Relaxed structures from a DFT study of these cases:
- 1-octanethiol adsorbed on amorphous Al2O3 with 7.2 OH per nm²
- the reaction OctSH → C8H17S* + H* (by S-H scission; OctSH = 1-octanethiol) on amorphous Al2O3 with 7.2 OH per nm²
- the reaction OH* + OctSH → C8H17S* + H2O (OctSH = 1-octanethiol) on amorphous Al2O3 with 7.2 OH per nm²

They can include metastable forms and reference structures, such as a clean host or a free molecule. Learned potentials proposed many of the starting structures, and made any amorphous part.

A slab (Al72C8H46O122S), relaxed in r2SCAN+rVV10 with the first 104 atoms held:
249
Lattice="14.9465 0 0 -0.4733 14.8365 0 0 0 35" pbc="T T F"
H 10.179 3.767 6
H 2.469 11.185 6
H 1.038 0.044 6.198
H 8.275 7.462 6.198
H 3.041 3.541 6.731
H 10.277 10.959 6.731
O 0.355 0.411 6.761
O 10.582 3.503 6.828
O 7.592 7.829 6.761
O 2.872 10.921 6.828
H 12.92 3.476 7.071
H 5.21 10.894 7.071
O 3.419 3.941 7.52
O 10.655 11.36 7.52
H 5.532 0.909 7.611
H 12.769 8.327 7.611
O 12.959 4.206 7.703
H 6.51 6.627 7.696
O 5.249 11.624 7.703
H 13.746 14.045 7.696
O 0.908 3.279 7.923
O 9.609 5.759 7.856
O 8.144 10.697 7.923
O 1.899 13.177 7.856
O 2.869 1.349 8.008
O 5.553 1.782 8.013
O 10.106 8.767 8.008
O 12.79 9.2 8.013
O 9.796 0.95 8.106
Al 0.861 1.464 8.097
Al 9.611 2.621 8.104
O 7.967 3.343 8.13
Al 11.228 4.802 8.081
O 2.086 8.368 8.106
Al 8.097 8.882 8.097
Al 1.901 10.039 8.104
O 0.257 10.761 8.13
Al 3.518 12.22 8.081
O 6.422 5.827 8.281
O 13.659 13.245 8.281
Al 8.092 5.105 8.485
Al 0.382 12.523 8.485
Al 4.02 2.601 8.626
O 11.853 6.381 8.639
Al 11.257 10.019 8.626
O 4.143 13.8 8.639
O 14.058 1.818 8.656
O 6.348 9.236 8.656
Al 2.06 4.405 8.78
Al 10.14 7.227 8.85
Al 9.296 11.824 8.78
Al 2.43 14.646 8.85
Al 14.329 3.702 8.858
Al 6.62 11.12 8.858
O 3.364 5.818 9.201
O 10.6 13.236 9.201
Al 6.812 2.434 9.336
O 10.482 3.667 9.326
Al 14.048 9.853 9.336
O 2.772 11.086 9.326
Al 10.332 0.011 9.432
O 1.192 0.202 9.424
Al 2.622 7.429 9.432
O 8.428 7.62 9.424
O 5.396 3.583 9.509
O 0.506 5.039 9.528
Al 5.085 5.312 9.5
O 12.633 11.001 9.509
O 7.743 12.458 9.528
Al 12.322 12.73 9.5
O 2.82 3.28 9.972
O 10.057 10.698 9.972
Al 12.64 7.015 10.114
Al 4.93 14.433 10.114
O 6.635 0.832 10.174
Al 13.199 1.684 10.16
O 8.344 5.219 10.245
O 13.872 8.251 10.174
Al 5.489 9.102 10.16
O 0.634 12.638 10.245
O 11.574 0.961 10.329
O 3.864 8.38 10.329
O 13.266 3.426 10.36
O 5.556 10.844 10.36
O 3.74 0.205 10.503
O 10.977 7.623 10.503
O 8.234 2.634 10.619
O 0.524 10.052 10.619
Al 7.493 6.852 10.739
O 1.411 7.275 10.674
Al -0.216 14.27 10.739
O 8.648 14.694 10.674
Al 9.451 3.925 10.782
Al 1.741 11.344 10.782
O 5.783 6.028 10.955
O 13.02 13.446 10.955
O 13.334 5.786 11.122
O 5.624 13.205 11.122
Al 0.322 5.853 11.183
Al 7.559 13.271 11.183
O 14.385 0.993 11.252
O 6.675 8.411 11.252
Al 7.978 1.094 11.604
Al 0.268 8.512 11.604
Al 2.661 3.544 11.644
Al 9.893 10.976 11.642
Al 12.51 4.325 11.7
Al 4.812 11.746 11.721
O 3.006 11.893 11.949
O 10.704 4.462 11.955
Al 2.933 0.399 12.086
Al 11.049 0.924 12.082
Al 10.176 7.833 12.088
Al 3.339 8.341 12.08
O 1.126 4.372 12.195
O 8.62 6.929 12.21
O 8.358 11.798 12.193
O 0.903 14.35 12.209
O 3.999 4.332 12.507
O 11.233 11.765 12.505
O 9.548 1.7 12.569
O 2.823 2.087 12.577
O 12.361 2.06 12.649
O 0.14 6.921 12.619
O 1.841 9.121 12.566
O 10.054 9.524 12.581
O 7.391 14.338 12.619
Al 5.181 5.745 12.684
O 4.654 9.465 12.656
Al 12.423 13.174 12.688
O 6.616 1.688 12.75
O 13.878 9.12 12.773
Al 13.948 1.246 12.896
Al 6.243 8.653 12.898
O 3.721 6.917 13.054
O 10.967 14.347 13.068
O 11.382 7.206 13.178
O 3.641 14.565 13.192
O 6.636 4.757 13.323
O 13.885 12.196 13.327
O 12.696 4.534 13.513
O 6.228 7.059 13.527
O 5.013 11.961 13.54
O 13.469 14.492 13.536
Al 7.815 6.276 13.703
Al 0.112 13.715 13.713
Al 5.412 0.762 13.765
Al 6.634 3.093 13.824
Al 10.829 4.851 13.81
Al 12.658 8.218 13.78
Al 13.892 10.538 13.834
Al 3.18 12.352 13.812
Al 0.682 3.846 13.875
Al 7.9 11.27 13.871
O 14.483 2.516 13.963
O 6.789 9.916 13.956
Al 10.899 10.853 14.044
Al 3.667 3.427 14.052
Al 9.476 2.046 14.312
O 9.101 5.146 14.335
Al 0.337 6.888 14.322
Al 1.783 9.496 14.308
O 1.422 12.61 14.346
Al 7.57 14.284 14.321
Al 4.834 10.233 14.433
O 5.049 2.433 14.493
Al 12.56 2.807 14.458
O 10.795 3.162 14.537
O 12.299 9.886 14.497
O 3.084 10.63 14.521
H 8.678 4.24 14.651
H 1.018 11.703 14.655
O 8.065 2.912 14.795
O 2.05 3.116 14.794
O 0.107 5.211 14.803
O 0.372 10.357 14.803
O 9.281 10.548 14.789
O 7.359 12.619 14.84
O 1.324 0.052 14.928
O 9.502 0.326 14.884
O 3.945 5.083 14.915
Al 3.495 6.986 14.92
O 13.62 7.226 14.919
O 8.562 7.447 14.913
O 1.782 7.763 14.872
O 11.186 12.509 14.919
Al 10.753 14.408 14.941
O 5.921 14.655 14.896
Al 13.159 5.447 15.088
O 4.575 8.521 15.146
O 12.337 1.115 15.163
O 11.38 5.75 15.332
Al 5.484 12.875 15.314
O 3.683 13.18 15.394
Al 8.763 9.047 15.618
Al 1.519 1.638 15.663
H 12.874 0.925 15.942
O 13.107 3.81 15.943
H 3.974 5.042 15.888
Al 9.868 6.525 15.858
H 11.3 12.427 15.881
Al 2.136 13.923 15.88
O 5.398 11.121 15.954
H 4.794 8.457 16.084
O 10.281 8.304 16.32
H 6.201 10.702 16.329
O 2.996 0.868 16.414
H 13.905 3.418 16.354
O 3.572 6.71 16.691
O 10.876 14.119 16.699
O 0.291 2.166 16.778
O 7.571 9.535 16.792
H -0.143 8.539 16.983
H 10.849 8.611 17.029
H 3.582 1.146 17.116
H 8.346 12.11 17.109
H 2.906 7.123 17.24
H 12.604 9.799 17.153
H 10.4 10.935 17.246
O 9.18 5.89 17.296
O 1.412 13.253 17.287
H 10.625 14.832 17.286
H 7.308 8.857 17.42
H 9.317 4.978 17.546
H 1.511 12.321 17.477
H 6.808 14.585 17.535
H 0.203 1.703 17.613
S 5.877 13.634 17.731
C -0.014 8.629 18.063
H 0.601 9.515 18.242
C 12.764 9.93 18.233
C 8.354 12.393 18.164
H 8.816 13.384 18.209
H 13.349 10.854 18.324
C 10.566 11.195 18.301
H 11.109 12.146 18.286
H 0.538 7.756 18.419
H 13.009 7.829 18.617
H 6.419 11.505 18.572
C 6.926 12.467 18.672
C 13.581 8.755 18.756
C 11.426 10.116 18.946
C 9.201 11.395 18.95
H 10.872 9.165 18.97
H 8.677 10.434 18.987
H 6.879 12.767 19.72
H 13.723 8.862 19.837
H 11.607 10.365 19.998
H 9.325 11.733 19.985

A slab (Al72C8H46O122S), relaxed in r2SCAN+rVV10 with the first 104 atoms held:
249
Lattice="14.9465 0 0 -0.4733 14.8365 0 0 0 35" pbc="T T F"
H 10.179 3.767 6
H 2.469 11.185 6
H 1.038 0.044 6.198
H 8.275 7.462 6.198
H 3.041 3.541 6.731
H 10.277 10.959 6.731
O 0.355 0.411 6.761
O 10.582 3.503 6.828
O 7.592 7.829 6.761
O 2.872 10.921 6.828
H 12.92 3.476 7.071
H 5.21 10.894 7.071
O 3.419 3.941 7.52
O 10.655 11.36 7.52
H 5.532 0.909 7.611
H 12.769 8.327 7.611
O 12.959 4.206 7.703
H 6.51 6.627 7.696
O 5.249 11.624 7.703
H 13.746 14.045 7.696
O 0.908 3.279 7.923
O 9.609 5.759 7.856
O 8.144 10.697 7.923
O 1.899 13.177 7.856
O 2.869 1.349 8.008
O 5.553 1.782 8.013
O 10.106 8.767 8.008
O 12.79 9.2 8.013
O 9.796 0.95 8.106
Al 0.861 1.464 8.097
Al 9.611 2.621 8.104
O 7.967 3.343 8.13
Al 11.228 4.802 8.081
O 2.086 8.368 8.106
Al 8.097 8.882 8.097
Al 1.901 10.039 8.104
O 0.257 10.761 8.13
Al 3.518 12.22 8.081
O 6.422 5.827 8.281
O 13.659 13.245 8.281
Al 8.092 5.105 8.485
Al 0.382 12.523 8.485
Al 4.02 2.601 8.626
O 11.853 6.381 8.639
Al 11.257 10.019 8.626
O 4.143 13.8 8.639
O 14.058 1.818 8.656
O 6.348 9.236 8.656
Al 2.06 4.405 8.78
Al 10.14 7.227 8.85
Al 9.296 11.824 8.78
Al 2.43 14.646 8.85
Al 14.329 3.702 8.858
Al 6.62 11.12 8.858
O 3.364 5.818 9.201
O 10.6 13.236 9.201
Al 6.812 2.434 9.336
O 10.482 3.667 9.326
Al 14.048 9.853 9.336
O 2.772 11.086 9.326
Al 10.332 0.011 9.432
O 1.192 0.202 9.424
Al 2.622 7.429 9.432
O 8.428 7.62 9.424
O 5.396 3.583 9.509
O 0.506 5.039 9.528
Al 5.085 5.312 9.5
O 12.633 11.001 9.509
O 7.743 12.458 9.528
Al 12.322 12.73 9.5
O 2.82 3.28 9.972
O 10.057 10.698 9.972
Al 12.64 7.015 10.114
Al 4.93 14.433 10.114
O 6.635 0.832 10.174
Al 13.199 1.684 10.16
O 8.344 5.219 10.245
O 13.872 8.251 10.174
Al 5.489 9.102 10.16
O 0.634 12.638 10.245
O 11.574 0.961 10.329
O 3.864 8.38 10.329
O 13.266 3.426 10.36
O 5.556 10.844 10.36
O 3.74 0.205 10.503
O 10.977 7.623 10.503
O 8.234 2.634 10.619
O 0.524 10.052 10.619
Al 7.493 6.852 10.739
O 1.411 7.275 10.674
Al -0.216 14.27 10.739
O 8.648 14.694 10.674
Al 9.451 3.925 10.782
Al 1.741 11.344 10.782
O 5.783 6.028 10.955
O 13.02 13.446 10.955
O 13.334 5.786 11.122
O 5.624 13.205 11.122
Al 0.322 5.853 11.183
Al 7.559 13.271 11.183
O 14.385 0.993 11.252
O 6.675 8.411 11.252
Al 7.978 1.094 11.604
Al 0.268 8.512 11.604
Al 2.665 3.556 11.644
Al 9.897 10.973 11.643
Al 12.512 4.327 11.7
Al 4.803 11.751 11.703
O 10.707 4.465 11.952
O 2.997 11.877 11.954
Al 2.941 0.415 12.088
Al 11.051 0.92 12.084
Al 10.174 7.831 12.086
Al 3.336 8.331 12.085
O 1.13 4.381 12.194
O 8.614 6.937 12.222
O 8.361 11.793 12.194
O 0.911 14.354 12.211
O 4.006 4.341 12.511
O 11.24 11.758 12.504
O 9.553 1.702 12.569
O 2.816 2.104 12.579
O 0.137 6.921 12.613
O 1.839 9.121 12.563
O 10.053 9.516 12.57
O 7.384 14.34 12.619
O 12.365 2.043 12.665
Al 5.189 5.753 12.692
O 4.649 9.439 12.681
Al 12.425 13.17 12.689
O 6.642 1.7 12.769
O 13.875 9.113 12.773
Al 13.96 1.241 12.898
Al 6.251 8.655 12.894
O 3.715 6.914 13.073
O 10.964 14.34 13.064
O 11.373 7.194 13.182
O 3.673 14.617 13.174
O 6.644 4.773 13.336
O 13.883 12.191 13.32
O 12.705 4.53 13.508
O 6.229 7.07 13.538
O 4.992 11.941 13.509
O 13.473 14.488 13.535
Al 7.818 6.295 13.727
Al 0.117 13.713 13.714
Al 5.429 0.784 13.777
Al 6.653 3.111 13.837
Al 10.841 4.868 13.807
Al 12.654 8.209 13.783
Al 13.881 10.533 13.829
Al 3.133 12.273 13.811
Al 0.689 3.842 13.873
Al 7.921 11.251 13.877
O 14.492 2.512 13.961
O 6.777 9.921 13.953
Al 3.678 3.432 14.052
Al 10.909 10.856 14.052
Al 9.487 2.056 14.313
O 9.116 5.171 14.345
Al 0.325 6.881 14.313
Al 1.765 9.482 14.305
O 1.403 12.583 14.343
Al 7.577 14.29 14.324
O 5.067 2.451 14.501
Al 12.559 2.792 14.458
O 10.8 3.179 14.534
O 12.299 9.875 14.498
Al 4.846 10.187 14.467
O 3.089 10.584 14.539
H 8.698 4.261 14.666
H 0.975 11.673 14.658
O 8.084 2.934 14.802
O 2.063 3.128 14.794
O 0.113 5.206 14.804
O 0.365 10.36 14.797
O 9.299 10.534 14.784
O 7.35 12.616 14.807
O 1.339 0.049 14.93
O 9.497 0.332 14.88
O 3.969 5.088 14.932
Al 3.47 6.981 14.936
O 13.62 7.216 14.916
O 1.761 7.762 14.861
O 11.2 12.506 14.914
Al 10.74 14.4 14.934
O 5.917 14.628 14.907
O 8.544 7.451 14.98
Al 13.169 5.434 15.09
Al 5.461 12.842 15.107
O 12.308 1.099 15.176
O 4.583 8.482 15.222
O 11.401 5.754 15.334
O 3.682 13.167 15.328
Al 1.548 1.641 15.663
Al 8.763 9.07 15.682
O 13.118 3.791 15.942
H 3.931 5.021 15.903
Al 9.89 6.527 15.87
O 5.412 11.184 15.929
H 11.237 12.458 15.887
Al 2.17 13.94 15.866
H 12.595 0.992 16.091
H 4.829 8.466 16.161
H 13.923 3.403 16.344
H 6.24 10.813 16.317
O 3.051 0.882 16.367
O 10.281 8.306 16.366
O 3.348 6.673 16.709
O 10.832 14.106 16.697
O 0.355 2.2 16.795
H 6.017 6.274 16.837
O 7.599 9.704 16.782
H 5.843 3.698 16.911
H 5.781 1.092 17.103
H 3.648 1.168 17.061
H 2.504 6.9 17.099
H 10.836 8.588 17.093
O 9.315 5.785 17.313
O 1.51 13.29 17.31
H 10.207 14.531 17.282
H 7.087 9.134 17.378
H 5.024 13.421 17.367
H 1.586 12.359 17.511
H 0.186 1.675 17.579
H 9.699 4.944 17.56
C 6.236 6.26 17.91
C 6.087 3.74 17.981
H 7.181 3.693 18.033
H 7.322 6.244 18.013
C 6.001 1.195 18.174
H 7.096 1.185 18.238
H 4.417 7.725 18.161
H 6.509 13.462 18.322
C 5.415 13.495 18.389
H 4.514 5.127 18.499
H 4.39 2.574 18.605
C 5.603 5.055 18.582
S 5.681 7.839 18.627
C 5.487 2.533 18.689
H 5.205 11.364 18.739
H 4.344 0.032 18.948
C 5.443 0.004 18.945
H 3.803 12.326 19.222
C 4.895 12.309 19.186
H 5.842 5.079 19.65
H 5.693 2.607 19.763
H 5.743 0.082 19.997
H 5.265 12.337 20.213

A slab (Al72C8H46O122S), relaxed in r2SCAN+rVV10 with the first 104 atoms held:
249
Lattice="14.9465 0 0 -0.4733 14.8365 0 0 0 35" pbc="T T F"
H 10.179 3.767 6
H 2.469 11.185 6
H 1.038 0.044 6.198
H 8.275 7.462 6.198
H 3.041 3.541 6.731
H 10.277 10.959 6.731
O 0.355 0.411 6.761
O 10.582 3.503 6.828
O 7.592 7.829 6.761
O 2.872 10.921 6.828
H 12.92 3.476 7.071
H 5.21 10.894 7.071
O 3.419 3.941 7.52
O 10.655 11.36 7.52
H 5.532 0.909 7.611
H 12.769 8.327 7.611
O 12.959 4.206 7.703
H 6.51 6.627 7.696
O 5.249 11.624 7.703
H 13.746 14.045 7.696
O 0.908 3.279 7.923
O 9.609 5.759 7.856
O 8.144 10.697 7.923
O 1.899 13.177 7.856
O 2.869 1.349 8.008
O 5.553 1.782 8.013
O 10.106 8.767 8.008
O 12.79 9.2 8.013
O 9.796 0.95 8.106
Al 0.861 1.464 8.097
Al 9.611 2.621 8.104
O 7.967 3.343 8.13
Al 11.228 4.802 8.081
O 2.086 8.368 8.106
Al 8.097 8.882 8.097
Al 1.901 10.039 8.104
O 0.257 10.761 8.13
Al 3.518 12.22 8.081
O 6.422 5.827 8.281
O 13.659 13.245 8.281
Al 8.092 5.105 8.485
Al 0.382 12.523 8.485
Al 4.02 2.601 8.626
O 11.853 6.381 8.639
Al 11.257 10.019 8.626
O 4.143 13.8 8.639
O 14.058 1.818 8.656
O 6.348 9.236 8.656
Al 2.06 4.405 8.78
Al 10.14 7.227 8.85
Al 9.296 11.824 8.78
Al 2.43 14.646 8.85
Al 14.329 3.702 8.858
Al 6.62 11.12 8.858
O 3.364 5.818 9.201
O 10.6 13.236 9.201
Al 6.812 2.434 9.336
O 10.482 3.667 9.326
Al 14.048 9.853 9.336
O 2.772 11.086 9.326
Al 10.332 0.011 9.432
O 1.192 0.202 9.424
Al 2.622 7.429 9.432
O 8.428 7.62 9.424
O 5.396 3.583 9.509
O 0.506 5.039 9.528
Al 5.085 5.312 9.5
O 12.633 11.001 9.509
O 7.743 12.458 9.528
Al 12.322 12.73 9.5
O 2.82 3.28 9.972
O 10.057 10.698 9.972
Al 12.64 7.015 10.114
Al 4.93 14.433 10.114
O 6.635 0.832 10.174
Al 13.199 1.684 10.16
O 8.344 5.219 10.245
O 13.872 8.251 10.174
Al 5.489 9.102 10.16
O 0.634 12.638 10.245
O 11.574 0.961 10.329
O 3.864 8.38 10.329
O 13.266 3.426 10.36
O 5.556 10.844 10.36
O 3.74 0.205 10.503
O 10.977 7.623 10.503
O 8.234 2.634 10.619
O 0.524 10.052 10.619
Al 7.493 6.852 10.739
O 1.411 7.275 10.674
Al -0.216 14.27 10.739
O 8.648 14.694 10.674
Al 9.451 3.925 10.782
Al 1.741 11.344 10.782
O 5.783 6.028 10.955
O 13.02 13.446 10.955
O 13.334 5.786 11.122
O 5.624 13.205 11.122
Al 0.322 5.853 11.183
Al 7.559 13.271 11.183
O 14.385 0.993 11.252
O 6.675 8.411 11.252
Al 7.978 1.094 11.604
Al 0.268 8.512 11.604
Al 2.661 3.544 11.644
Al 9.893 10.974 11.643
Al 12.511 4.328 11.703
Al 4.812 11.747 11.718
O 3.004 11.893 11.949
O 10.705 4.463 11.955
Al 2.932 0.398 12.086
Al 11.046 0.918 12.082
Al 10.176 7.831 12.088
Al 3.339 8.34 12.079
O 1.125 4.369 12.193
O 8.618 6.932 12.214
O 8.361 11.8 12.197
O 0.902 14.349 12.208
O 3.999 4.334 12.506
O 11.239 11.759 12.499
O 9.547 1.702 12.566
O 2.826 2.087 12.576
O 0.143 6.92 12.618
O 1.842 9.121 12.568
O 10.057 9.52 12.578
O 7.387 14.338 12.616
O 12.36 2.045 12.663
Al 5.183 5.747 12.685
O 4.657 9.463 12.655
Al 12.42 13.17 12.689
O 6.616 1.688 12.754
O 13.882 9.118 12.776
Al 13.952 1.242 12.897
Al 6.251 8.655 12.897
O 3.721 6.917 13.054
O 10.955 14.339 13.066
O 11.378 7.199 13.181
O 3.637 14.563 13.198
O 6.637 4.761 13.325
O 13.888 12.193 13.326
O 12.698 4.532 13.516
O 6.228 7.063 13.531
O 5.01 11.965 13.535
O 13.462 14.488 13.532
Al 7.816 6.286 13.712
Al 0.106 13.714 13.71
Al 5.41 0.763 13.768
Al 6.634 3.097 13.825
Al 10.835 4.86 13.813
Al 12.659 8.212 13.781
Al 13.894 10.535 13.839
Al 3.179 12.353 13.808
Al 0.679 3.843 13.873
Al 7.907 11.276 13.88
O 14.485 2.508 13.966
O 6.796 9.92 13.951
Al 10.907 10.851 14.041
Al 3.669 3.431 14.051
Al 9.475 2.052 14.309
O 9.106 5.161 14.346
Al 0.333 6.885 14.321
Al 1.783 9.495 14.308
O 1.421 12.615 14.349
Al 7.563 14.287 14.319
Al 4.835 10.23 14.419
O 5.049 2.435 14.495
Al 12.552 2.792 14.46
O 10.792 3.169 14.536
O 12.303 9.88 14.5
O 3.083 10.631 14.521
H 8.68 4.248 14.656
H 1.016 11.701 14.654
O 8.069 2.927 14.79
O 2.052 3.121 14.79
O 0.109 5.207 14.804
O 0.378 10.365 14.807
O 9.292 10.552 14.788
O 7.36 12.624 14.85
O 1.315 0.062 14.915
O 9.488 0.332 14.876
O 3.952 5.085 14.913
Al 3.496 6.985 14.919
O 13.62 7.221 14.914
O 8.559 7.46 14.93
O 1.78 7.761 14.874
O 11.21 12.503 14.906
Al 10.728 14.394 14.937
O 5.917 14.652 14.897
Al 13.162 5.441 15.108
O 4.57 8.521 15.146
O 12.305 1.094 15.18
O 11.385 5.75 15.343
Al 5.48 12.874 15.309
O 3.677 13.173 15.399
Al 8.772 9.063 15.635
Al 1.521 1.643 15.657
O 13.106 3.786 15.938
H 3.988 5.045 15.886
Al 9.867 6.523 15.862
O 5.411 11.109 15.926
H 11.273 12.435 15.874
Al 2.122 13.924 15.862
H 12.733 0.951 16.032
H 4.775 8.468 16.089
O 10.287 8.308 16.332
H 6.221 10.702 16.3
O 2.999 0.86 16.397
H 13.904 3.401 16.354
O 3.577 6.715 16.693
O 10.784 14.063 16.693
O 0.319 2.188 16.79
O 7.604 9.595 16.815
H 3.657 1.161 17.022
H 10.882 8.607 17.019
H 2.875 7.078 17.233
H 14.576 5.69 17.291
O 9.194 5.888 17.308
O 1.379 13.272 17.271
H 10.361 14.672 17.296
H 0.894 7.888 17.441
H 1.299 12.325 17.38
H 7.353 8.947 17.478
H 0.206 1.696 17.604
H 9.341 4.977 17.554
H 2.353 9.889 17.551
H 3.783 11.827 17.561
S 5.841 13.619 17.743
H 7.186 13.613 17.785
H 13.265 6.654 18.009
C 14.109 5.993 18.233
H 6.151 11.333 18.404
C 0.67 8.017 18.509
H -0.152 8.743 18.545
C 2.328 9.942 18.648
C 4.04 11.789 18.62
H 13.71 5.093 18.703
H 4.452 9.68 18.774
C 5.514 12.138 18.769
H 1.577 10.702 18.9
C 0.205 6.69 19.098
H 2.726 7.885 19.139
C 3.701 10.395 19.136
H 3.42 12.541 19.116
H 1.069 6.027 19.217
C 1.892 8.596 19.214
H 5.787 12.374 19.798
H -0.193 6.86 20.104
H 3.745 10.362 20.231
H 1.686 8.696 20.286

A slab (Al72C8H46O122S), relaxed in r2SCAN+rVV10 with the first 104 atoms held:
249
Lattice="14.9465 0 0 -0.4733 14.8365 0 0 0 35" pbc="T T F"
H 10.179 3.767 6
H 2.469 11.185 6
H 1.038 0.044 6.198
H 8.275 7.462 6.198
H 3.041 3.541 6.731
H 10.277 10.959 6.731
O 0.355 0.411 6.761
O 10.582 3.503 6.828
O 7.592 7.829 6.761
O 2.872 10.921 6.828
H 12.92 3.476 7.071
H 5.21 10.894 7.071
O 3.419 3.941 7.52
O 10.655 11.36 7.52
H 5.532 0.909 7.611
H 12.769 8.327 7.611
O 12.959 4.206 7.703
H 6.51 6.627 7.696
O 5.249 11.624 7.703
H 13.746 14.045 7.696
O 0.908 3.279 7.923
O 9.609 5.759 7.856
O 8.144 10.697 7.923
O 1.899 13.177 7.856
O 2.869 1.349 8.008
O 5.553 1.782 8.013
O 10.106 8.767 8.008
O 12.79 9.2 8.013
O 9.796 0.95 8.106
Al 0.861 1.464 8.097
Al 9.611 2.621 8.104
O 7.967 3.343 8.13
Al 11.228 4.802 8.081
O 2.086 8.368 8.106
Al 8.097 8.882 8.097
Al 1.901 10.039 8.104
O 0.257 10.761 8.13
Al 3.518 12.22 8.081
O 6.422 5.827 8.281
O 13.659 13.245 8.281
Al 8.092 5.105 8.485
Al 0.382 12.523 8.485
Al 4.02 2.601 8.626
O 11.853 6.381 8.639
Al 11.257 10.019 8.626
O 4.143 13.8 8.639
O 14.058 1.818 8.656
O 6.348 9.236 8.656
Al 2.06 4.405 8.78
Al 10.14 7.227 8.85
Al 9.296 11.824 8.78
Al 2.43 14.646 8.85
Al 14.329 3.702 8.858
Al 6.62 11.12 8.858
O 3.364 5.818 9.201
O 10.6 13.236 9.201
Al 6.812 2.434 9.336
O 10.482 3.667 9.326
Al 14.048 9.853 9.336
O 2.772 11.086 9.326
Al 10.332 0.011 9.432
O 1.192 0.202 9.424
Al 2.622 7.429 9.432
O 8.428 7.62 9.424
O 5.396 3.583 9.509
O 0.506 5.039 9.528
Al 5.085 5.312 9.5
O 12.633 11.001 9.509
O 7.743 12.458 9.528
Al 12.322 12.73 9.5
O 2.82 3.28 9.972
O 10.057 10.698 9.972
Al 12.64 7.015 10.114
Al 4.93 14.433 10.114
O 6.635 0.832 10.174
Al 13.199 1.684 10.16
O 8.344 5.219 10.245
O 13.872 8.251 10.174
Al 5.489 9.102 10.16
O 0.634 12.638 10.245
O 11.574 0.961 10.329
O 3.864 8.38 10.329
O 13.266 3.426 10.36
O 5.556 10.844 10.36
O 3.74 0.205 10.503
O 10.977 7.623 10.503
O 8.234 2.634 10.619
O 0.524 10.052 10.619
Al 7.493 6.852 10.739
O 1.411 7.275 10.674
Al -0.216 14.27 10.739
O 8.648 14.694 10.674
Al 9.451 3.925 10.782
Al 1.741 11.344 10.782
O 5.783 6.028 10.955
O 13.02 13.446 10.955
O 13.334 5.786 11.122
O 5.624 13.205 11.122
Al 0.322 5.853 11.183
Al 7.559 13.271 11.183
O 14.385 0.993 11.252
O 6.675 8.411 11.252
Al 7.978 1.094 11.604
Al 0.268 8.512 11.604
Al 2.668 3.561 11.642
Al 9.882 10.958 11.638
Al 12.504 4.335 11.703
Al 4.807 11.744 11.7
O 10.702 4.453 11.959
O 3.001 11.875 11.956
Al 2.943 0.419 12.088
Al 11.044 0.915 12.073
Al 10.18 7.83 12.091
Al 3.352 8.338 12.088
O 1.131 4.374 12.194
O 8.621 6.944 12.197
O 8.355 11.803 12.182
O 0.913 14.361 12.216
O 4.015 4.339 12.507
O 11.23 11.749 12.462
O 9.547 1.715 12.559
O 2.829 2.109 12.583
O 0.153 6.915 12.621
O 1.85 9.117 12.572
O 10.03 9.512 12.578
O 7.376 14.343 12.617
O 12.356 2.023 12.679
Al 5.198 5.761 12.686
O 4.669 9.453 12.675
Al 12.407 13.15 12.732
O 6.674 1.694 12.81
O 13.893 9.109 12.772
Al 13.953 1.225 12.896
Al 6.274 8.655 12.904
O 3.73 6.918 13.069
O 10.924 14.341 13.061
O 11.393 7.208 13.18
O 3.678 14.629 13.179
O 6.659 4.774 13.306
O 13.93 12.179 13.281
O 12.699 4.52 13.512
O 6.245 7.061 13.529
O 5 11.946 13.509
O 13.465 14.476 13.54
Al 7.863 6.313 13.722
Al 0.11 13.695 13.705
Al 5.427 0.787 13.801
Al 6.609 3.137 13.799
Al 10.812 4.873 13.836
Al 12.671 8.212 13.79
Al 13.918 10.532 13.816
Al 3.14 12.261 13.811
Al 0.677 3.834 13.869
Al 7.935 11.271 13.863
O 14.491 2.493 13.958
Al 3.658 3.431 14.048
O 6.796 9.939 13.96
Al 10.952 10.887 14.033
Al 9.517 2.051 14.289
Al 0.348 6.873 14.325
Al 1.787 9.466 14.316
O 1.418 12.58 14.342
Al 7.575 14.298 14.32
O 9.154 5.262 14.379
O 5.067 2.463 14.5
Al 12.56 2.786 14.454
O 12.327 9.893 14.481
Al 4.868 10.201 14.464
O 3.105 10.583 14.545
O 10.799 3.172 14.555
H 1.001 11.676 14.669
O 8.092 2.997 14.8
O 2.046 3.114 14.793
H 8.494 3.949 14.834
O 0.113 5.197 14.805
O 0.384 10.344 14.811
O 9.34 10.626 14.779
O 7.347 12.627 14.796
O 11.476 12.572 14.779
O 1.321 0.021 14.945
O 9.473 0.363 14.872
O 3.951 5.073 14.919
Al 3.512 6.976 14.938
O 13.641 7.222 14.921
O 8.526 7.551 14.916
O 1.795 7.746 14.886
Al 10.75 14.381 14.931
O 5.922 14.641 14.931
Al 13.169 5.434 15.093
Al 5.468 12.848 15.09
O 12.299 1.084 15.199
O 4.614 8.507 15.185
O 3.698 13.167 15.33
O 11.419 5.749 15.365
Al 8.827 9.117 15.647
H 12.005 12.466 15.607
Al 1.529 1.625 15.65
Al 9.833 6.512 15.774
Al 2.175 13.93 15.845
O 13.131 3.771 15.928
H 3.973 5.025 15.892
O 5.425 11.207 15.945
H 12.618 0.996 16.106
H 4.916 8.393 16.094
O 3.061 0.883 16.326
H 13.931 3.381 16.337
O 10.339 8.326 16.258
H 6.243 10.833 16.339
O 3.59 6.672 16.7
O 10.662 14.029 16.659
O 0.347 2.153 16.805
O 7.667 9.707 16.803
H 12.822 9.847 16.889
H 3.624 1.17 17.044
H 10.899 8.555 17.002
H 10.118 14.613 17.189
O 9.153 5.954 17.26
H 2.983 7.125 17.285
H 0.037 11.026 17.251
O 1.552 13.216 17.282
H 12.499 7.363 17.378
S 13.347 12.704 17.367
H 0.109 1.555 17.517
H -0.221 8.448 17.593
H 7.463 9.143 17.551
H 2.029 12.471 17.648
H 9.515 5.185 17.697
H 12.027 4.952 17.923
C 13.224 9.958 17.901
C 14.146 11.165 17.934
H 12.142 12.508 17.929
H 11.817 2.515 18.018
H 14.356 5.885 18.038
C 13.924 8.665 18.311
C 12.956 7.49 18.366
H 14.049 3.523 18.58
H 12.373 10.136 18.572
C 13.584 6.163 18.772
C 12.559 5.038 18.876
H 14.544 11.336 18.936
C 12.193 2.536 19.045
H 12.14 7.724 19.063
C 13.176 3.687 19.22
H 12.65 1.568 19.263
H 14.401 8.794 19.29
H 11.804 5.304 19.626
H 11.331 2.648 19.708
H 14.112 6.278 19.726
H 13.554 3.705 20.248
